Relaxed surfaces of Ga2Mo3O12 (R-3)

Miller indices refer to the conventional cell with roughly a = 9.1 Å, c = 23.0 Å. A slab's termination, or an adsorbate's site, needn't be the most stable one. Unless it was free, the lattice is the bulk crystal's, which may come from another functional.

A (01-12) slab (8 Ga, 12 Mo and 48 O atoms), relaxed in r2SCAN with the first 36 atoms held:
68
Lattice="9.0078 0 0 0 9.4566 0 0 0 27.8207" pbc="T T F"
Mo 1.97 0.643 9.384
Mo 2.534 5.4 9.421
O 8.296 3.381 9.792
O 4.746 8.145 9.987
O 2.912 1.823 10.287
O 3.797 4.551 10.291
O 1.266 8.926 10.503
O 1.481 6.174 10.61
Ga 4.504 2.829 10.832
Ga 0 7.476 10.779
O 7.485 8.681 10.875
O 7.769 5.943 10.961
Mo 7.734 4.199 11.244
Mo 5.764 8.886 11.227
O 5.384 1.145 11.316
O 6.069 3.733 11.533
O 3.645 3.06 12.555
O 8.751 3.734 12.614
O 0.257 7.476 12.706
O 5.362 8.149 12.765
O 2.939 7.476 13.787
O 3.623 0.607 14.004
Mo 3.243 2.323 14.094
Mo 1.274 7.01 14.076
O 1.523 2.528 14.445
O 1.239 5.266 14.359
Ga 0 3.733 14.541
Ga 4.504 8.38 14.488
O 7.527 5.035 14.71
O 7.742 2.283 14.817
O 5.21 6.658 15.029
O 6.096 9.386 15.033
O 4.261 3.064 15.334
O 0.712 7.828 15.528
Mo 7.038 1.109 15.936
Mo 6.473 5.81 15.899
O 8.194 7.414 6.09
O 4.861 2.435 6.287
O 7.546 2.279 7.227
O 8.245 4.888 7.355
Mo 5.823 1.831 7.532
Mo 7.76 6.622 7.507
O 5.623 0.028 7.614
O 5.969 6.8 7.763
Ga 8.919 3.268 8.046
Ga 4.57 8.006 8.139
O 3.016 9.258 8.236
O 3.258 6.579 8.303
O 0.815 1.578 8.423
O 1.598 4.224 8.483
O 8.714 7.349 8.836
O 5.283 2.571 9.061
O 3.725 8.641 16.259
O 0.293 3.861 16.484
O 7.409 6.985 16.837
O 8.194 0.175 16.899
O 5.748 4.631 17.018
O 5.994 1.951 17.084
Ga 4.437 3.206 17.181
Ga 0.089 7.944 17.274
O 3.038 4.411 17.556
O 3.389 1.726 17.71
Mo 1.247 4.59 17.812
Mo 3.187 9.38 17.788
O 0.762 6.324 17.964
O 1.464 8.933 18.092
O 4.147 8.772 19.032
O 0.815 3.8 19.23

A (01-12) slab with H2O added as an adsorbate (8 Ga, 2 H, 12 Mo and 49 O atoms), relaxed in r2SCAN with the first 20 atoms held:
71
Lattice="9.0078 0 0 0 9.4566 0 0 0 27.8207" pbc="T T F"
O 8.194 7.414 6.09
O 4.861 2.435 6.288
O 7.546 2.279 7.228
O 8.245 4.888 7.355
Mo 5.823 1.831 7.532
Mo 7.76 6.622 7.507
O 5.623 0.028 7.614
O 5.969 6.8 7.763
Ga 8.919 3.268 8.047
Ga 4.57 8.006 8.14
O 3.016 9.258 8.236
O 3.258 6.579 8.304
O 0.815 1.578 8.423
O 1.598 4.224 8.483
O 8.714 7.349 8.836
O 5.283 2.571 9.062
Mo 1.97 0.643 9.384
Mo 2.534 5.4 9.421
O 8.296 3.381 9.792
O 4.746 8.145 9.987
O 2.938 1.778 10.305
O 3.807 4.544 10.259
O 1.186 8.974 10.501
O 1.483 6.171 10.613
Ga 4.525 2.81 10.788
Ga 8.991 7.466 10.75
O 7.459 8.675 10.924
O 7.749 5.93 11.001
Mo 7.718 4.191 11.268
Mo 5.747 8.865 11.279
O 5.376 1.117 11.4
O 6.055 3.724 11.548
O 3.571 3.1 12.46
O 8.68 3.748 12.677
O 0.267 7.46 12.692
O 5.353 8.089 12.803
O 3.587 0.59 13.81
O 2.918 7.444 13.825
Mo 3.187 2.291 13.958
Mo 1.245 6.997 14.089
O 1.485 2.485 14.369
O 1.227 5.251 14.359
Ga 4.464 8.398 14.502
Ga 9.002 3.74 14.63
O 7.544 5.099 14.848
O 7.742 2.282 14.894
O 6.036 9.454 15.048
O 4.239 3.017 15.197
O 5.217 6.726 15.169
O 0.637 7.814 15.532
Mo 6.995 1.124 15.999
Mo 6.468 5.847 16.031
O 3.645 8.755 16.197
O 0.32 3.783 16.534
O 8.187 0.208 16.91
O 7.378 6.999 17.006
Ga 4.427 3.201 17.057
O 5.744 4.607 17.076
O 5.932 1.948 17.159
Ga 0.065 7.955 17.396
O 3.086 4.447 17.455
O 3.307 1.793 17.672
Mo 1.315 4.576 17.799
Mo 3.201 9.451 17.765
O 0.863 6.302 17.885
O 1.518 8.952 18.141
O 4.284 8.879 18.942
H 7.224 8.315 19.208
O 0.957 3.836 19.273
O 8.184 8.205 19.259
H 8.543 8.998 19.677

A (01-12) slab with H2O added as an adsorbate (8 Ga, 2 H, 12 Mo and 49 O atoms), relaxed in r2SCAN with the first 20 atoms held:
71
Lattice="9.0078 0 0 0 9.4566 0 0 0 27.8207" pbc="T T F"
O 8.194 7.414 6.09
O 4.861 2.435 6.288
O 7.546 2.279 7.228
O 8.245 4.888 7.355
Mo 5.823 1.831 7.532
Mo 7.76 6.622 7.507
O 5.623 0.028 7.614
O 5.969 6.8 7.763
Ga 8.919 3.268 8.047
Ga 4.57 8.006 8.14
O 3.016 9.258 8.236
O 3.258 6.579 8.304
O 0.815 1.578 8.423
O 1.598 4.224 8.483
O 8.714 7.349 8.836
O 5.283 2.571 9.062
Mo 1.97 0.643 9.384
Mo 2.534 5.4 9.421
O 8.296 3.381 9.792
O 4.746 8.145 9.987
O 2.939 1.779 10.3
O 3.794 4.539 10.279
O 1.184 8.975 10.496
O 1.482 6.174 10.607
Ga 8.986 7.47 10.727
Ga 4.523 2.806 10.796
O 7.453 8.664 10.929
O 7.769 5.918 11.023
Mo 7.73 4.178 11.283
Mo 5.742 8.87 11.283
O 5.384 1.123 11.39
O 6.061 3.726 11.547
O 3.591 3.022 12.486
O 0.304 7.502 12.644
O 8.685 3.722 12.699
O 5.336 8.138 12.822
O 2.961 7.503 13.823
Mo 1.276 7.083 14.045
O 3.644 0.67 14.063
Mo 3.273 2.396 14.083
O 1.179 5.366 14.405
O 1.566 2.669 14.457
Ga 4.502 8.432 14.572
Ga 9.004 3.773 14.659
O 7.514 5.061 14.802
O 7.846 2.247 15.038
O 4.423 3.276 15.116
O 5.265 6.734 15.145
O 6.125 9.435 15.056
O 0.658 8.016 15.424
Mo 6.51 5.864 16.013
Mo 6.974 1.121 16.083
O 3.801 8.615 16.366
O 0.244 3.967 16.598
O 3.012 1.899 16.906
O 3.04 4.712 17.039
O 7.475 7.016 16.954
O 8.047 0.183 17.131
O 5.799 1.95 17.106
Ga 4.395 3.343 17.054
O 5.787 4.684 17.111
Ga 0.096 8.033 17.215
Mo 3.068 0.237 17.581
Mo 1.39 4.774 17.704
O 0.877 6.481 17.956
O 1.435 9.097 18.013
O 4.017 0.338 18.997
O 4.256 3.165 19.067
O 1.472 3.941 19.193
H 4.362 2.219 19.297
H 3.35 3.409 19.351

A (01-12) slab with NH3 added as an adsorbate (8 Ga, 3 H, 12 Mo, 1 N and 48 O atoms), relaxed in r2SCAN with the first 20 atoms held:
72
Lattice="9.0078 0 0 0 9.4566 0 0 0 27.8207" pbc="T T F"
O 8.194 7.414 6.09
O 4.861 2.435 6.288
O 7.546 2.279 7.228
O 8.245 4.888 7.355
Mo 5.823 1.831 7.532
Mo 7.76 6.622 7.507
O 5.623 0.028 7.614
O 5.969 6.8 7.763
Ga 8.919 3.268 8.047
Ga 4.57 8.006 8.14
O 3.016 9.258 8.236
O 3.258 6.579 8.304
O 0.815 1.578 8.423
O 1.598 4.224 8.483
O 8.714 7.349 8.836
O 5.283 2.571 9.062
Mo 1.97 0.643 9.384
Mo 2.534 5.4 9.421
O 8.296 3.381 9.792
O 4.746 8.145 9.987
O 2.94 1.778 10.301
O 3.808 4.544 10.259
O 1.187 8.975 10.503
O 1.486 6.174 10.615
Ga 4.528 2.809 10.788
Ga 8.995 7.467 10.758
O 7.459 8.671 10.925
O 7.76 5.927 11.013
Mo 7.724 4.186 11.271
Mo 5.748 8.862 11.279
O 5.376 1.114 11.402
O 6.059 3.721 11.552
O 3.571 3.092 12.455
O 8.699 3.727 12.666
O 0.267 7.472 12.708
O 5.35 8.082 12.799
O 3.625 0.602 13.85
O 2.918 7.459 13.837
Mo 3.205 2.299 13.967
Mo 1.247 7.001 14.103
O 1.501 2.48 14.379
O 1.225 5.251 14.354
Ga 4.483 8.385 14.508
Ga 0.007 3.728 14.619
O 7.531 5.046 14.818
O 7.764 2.258 14.882
O 6.084 9.409 15.043
O 5.211 6.68 15.137
O 4.252 3.064 15.187
O 0.654 7.796 15.565
Mo 7.02 1.102 15.99
Mo 6.464 5.809 16.001
O 3.717 8.718 16.221
O 0.326 3.786 16.531
O 8.218 0.215 16.923
O 7.388 6.968 16.943
Ga 4.434 3.195 17.05
O 5.937 1.927 17.129
O 5.753 4.592 17.09
Ga 0.064 7.959 17.436
O 3.088 4.436 17.48
O 3.316 1.786 17.645
Mo 1.316 4.556 17.809
Mo 3.251 9.441 17.771
O 0.856 6.279 17.931
O 1.582 8.918 18.138
O 4.327 8.908 18.976
H 7.167 8.302 19.217
O 0.945 3.808 19.281
N 8.17 8.152 19.282
H 8.332 7.304 19.816
H 8.586 8.931 19.782

A (01-12) slab with NH3 added as an adsorbate (8 Ga, 3 H, 12 Mo, 1 N and 48 O atoms), relaxed in r2SCAN with the first 20 atoms held:
72
Lattice="9.0078 0 0 0 9.4566 0 0 0 27.8207" pbc="T T F"
O 8.194 7.414 6.09
O 4.861 2.435 6.288
O 7.546 2.279 7.228
O 8.245 4.888 7.355
Mo 5.823 1.831 7.532
Mo 7.76 6.622 7.507
O 5.623 0.028 7.614
O 5.969 6.8 7.763
Ga 8.919 3.268 8.047
Ga 4.57 8.006 8.14
O 3.016 9.258 8.236
O 3.258 6.579 8.304
O 0.815 1.578 8.423
O 1.598 4.224 8.483
O 8.714 7.349 8.836
O 5.283 2.571 9.062
Mo 1.97 0.643 9.384
Mo 2.534 5.4 9.421
O 8.296 3.381 9.792
O 4.746 8.145 9.987
O 2.935 1.779 10.306
O 3.81 4.547 10.258
O 1.177 8.977 10.496
O 1.479 6.169 10.609
Ga 8.982 7.468 10.731
Ga 4.521 2.809 10.783
O 7.749 5.922 11.006
O 7.442 8.654 10.959
Mo 7.717 4.185 11.273
Mo 5.728 8.864 11.305
O 5.374 1.122 11.396
O 6.052 3.726 11.544
O 3.559 3.111 12.448
O 0.314 7.456 12.647
O 8.657 3.748 12.705
O 5.328 8.15 12.856
O 3.601 0.637 13.848
O 2.962 7.449 13.849
Mo 3.225 2.342 13.978
Mo 1.284 6.99 14.036
O 1.241 5.254 14.339
O 1.53 2.541 14.413
Ga 0 3.75 14.646
Ga 4.438 8.47 14.613
O 7.557 5.138 14.925
O 7.81 2.26 14.953
O 6.018 0.055 15.138
O 4.332 3.105 15.152
O 5.263 6.817 15.266
O 0.62 7.837 15.438
Mo 7.023 1.146 16.081
Mo 6.509 5.918 16.112
O 3.548 8.852 16.268
O 0.35 3.817 16.555
O 8.174 0.183 17.009
Ga 4.466 3.266 17.016
O 5.759 4.687 17.143
O 7.448 7.045 17.107
O 6.01 2.058 17.205
Ga 0.145 7.952 17.246
O 3.105 4.537 17.372
O 3.353 1.871 17.547
Mo 1.36 4.601 17.802
Mo 3.146 0.085 17.885
O 0.837 6.305 17.939
O 1.461 8.875 18.131
O 4.326 8.872 18.898
O 1.106 3.797 19.281
H 1.79 1.849 19.796
N 2.444 1.083 19.947
H 2 0.392 20.538
H 3.237 1.454 20.456

A (01-12) slab with NH3 added as an adsorbate (8 Ga, 3 H, 12 Mo, 1 N and 48 O atoms), relaxed in r2SCAN with the first 20 atoms held:
72
Lattice="9.0078 0 0 0 9.4566 0 0 0 27.8207" pbc="T T F"
O 8.194 7.414 6.09
O 4.861 2.435 6.288
O 7.546 2.279 7.228
O 8.245 4.888 7.355
Mo 5.823 1.831 7.532
Mo 7.76 6.622 7.507
O 5.623 0.028 7.614
O 5.969 6.8 7.763
Ga 8.919 3.268 8.047
Ga 4.57 8.006 8.14
O 3.016 9.258 8.236
O 3.258 6.579 8.304
O 0.815 1.578 8.423
O 1.598 4.224 8.483
O 8.714 7.349 8.836
O 5.283 2.571 9.062
Mo 1.97 0.643 9.384
Mo 2.534 5.4 9.421
O 8.296 3.381 9.792
O 4.746 8.145 9.987
O 2.937 1.779 10.305
O 3.793 4.538 10.279
O 1.184 8.974 10.495
O 1.482 6.174 10.607
Ga 8.984 7.469 10.727
Ga 4.522 2.806 10.799
O 7.454 8.669 10.923
O 7.766 5.918 11.018
Mo 7.731 4.178 11.281
Mo 5.744 8.871 11.281
O 5.381 1.123 11.392
O 6.064 3.722 11.549
O 3.605 3.038 12.499
O 0.288 7.493 12.645
O 8.698 3.719 12.688
O 5.342 8.133 12.817
O 2.956 7.481 13.784
Mo 1.274 7.07 14.036
O 3.64 0.661 14.052
Mo 3.271 2.387 14.085
O 1.161 5.357 14.41
O 1.567 2.652 14.47
Ga 8.991 3.752 14.647
Ga 4.486 8.414 14.557
O 7.482 5.023 14.781
O 7.848 2.205 14.983
O 5.238 6.706 15.123
O 6.11 9.401 15.066
O 4.386 3.241 15.172
O 0.684 8.013 15.42
Mo 6.491 5.847 15.989
Mo 6.989 1.095 16.058
O 3.754 8.583 16.332
O 0.196 3.932 16.584
O 7.461 7.015 16.901
O 3.032 1.857 17.038
O 8.073 0.172 17.114
O 5.844 1.943 17.088
Ga 4.378 3.315 17.118
O 2.994 4.67 17.097
O 5.77 4.693 17.121
Ga 0.097 8.016 17.203
Mo 3.077 0.159 17.618
Mo 1.325 4.736 17.714
O 0.82 6.448 17.952
O 1.438 9.037 18.055
O 4.068 0.136 19.004
N 4.38 3.172 19.152
O 1.322 3.929 19.214
H 4.55 2.2 19.415
H 3.469 3.443 19.523
H 5.096 3.756 19.568

A (01-12) slab (8 Ga, 12 Mo and 48 O atoms), relaxed in r2SCAN with the first 20 atoms held:
68
Lattice="9.0078 0 0 0 9.4566 0 0 0 27.8207" pbc="T T F"
O 8.194 7.414 6.09
O 4.861 2.435 6.288
O 7.546 2.279 7.228
O 8.245 4.888 7.355
Mo 5.823 1.831 7.532
Mo 7.76 6.622 7.507
O 5.623 0.028 7.614
O 5.969 6.8 7.763
Ga 8.919 3.268 8.047
Ga 4.57 8.006 8.14
O 3.016 9.258 8.236
O 3.258 6.579 8.304
O 0.815 1.578 8.423
O 1.598 4.224 8.483
O 8.714 7.349 8.836
O 5.283 2.571 9.062
Mo 1.97 0.643 9.384
Mo 2.534 5.4 9.421
O 8.296 3.381 9.792
O 4.746 8.145 9.987
O 2.936 1.778 10.306
O 3.805 4.544 10.262
O 1.183 8.975 10.495
O 1.481 6.169 10.61
Ga 8.985 7.466 10.732
Ga 4.52 2.809 10.789
O 7.453 8.67 10.926
O 7.755 5.921 11.012
Mo 7.718 4.182 11.277
Mo 5.743 8.868 11.286
O 5.375 1.121 11.397
O 6.051 3.726 11.542
O 3.568 3.095 12.463
O 0.301 7.467 12.648
O 8.653 3.731 12.705
O 5.358 8.123 12.827
O 2.963 7.447 13.802
O 3.597 0.62 13.872
Mo 3.199 2.324 13.986
Mo 1.285 7.004 14.032
O 1.242 5.268 14.325
O 1.495 2.518 14.395
Ga 4.474 8.425 14.55
Ga 0.001 3.755 14.661
O 7.57 5.126 14.88
O 7.776 2.287 15.017
O 6.028 0.043 15.088
O 4.257 3.095 15.193
O 5.274 6.771 15.21
O 0.652 7.873 15.439
Mo 6.973 1.136 16.09
Mo 6.512 5.879 16.077
O 3.63 8.721 16.238
O 0.368 3.87 16.553
O 8.108 0.163 17.021
Ga 4.409 3.243 17.066
O 5.768 4.632 17.086
O 7.447 7.01 17.071
O 5.887 1.977 17.211
Ga 0.118 7.973 17.244
O 3.12 4.521 17.496
O 3.221 1.843 17.555
Mo 3.114 0.049 17.754
Mo 1.347 4.654 17.832
O 0.888 6.388 17.915
O 1.42 9.005 18.105
O 4.132 9.012 19.003
O 0.977 3.916 19.298
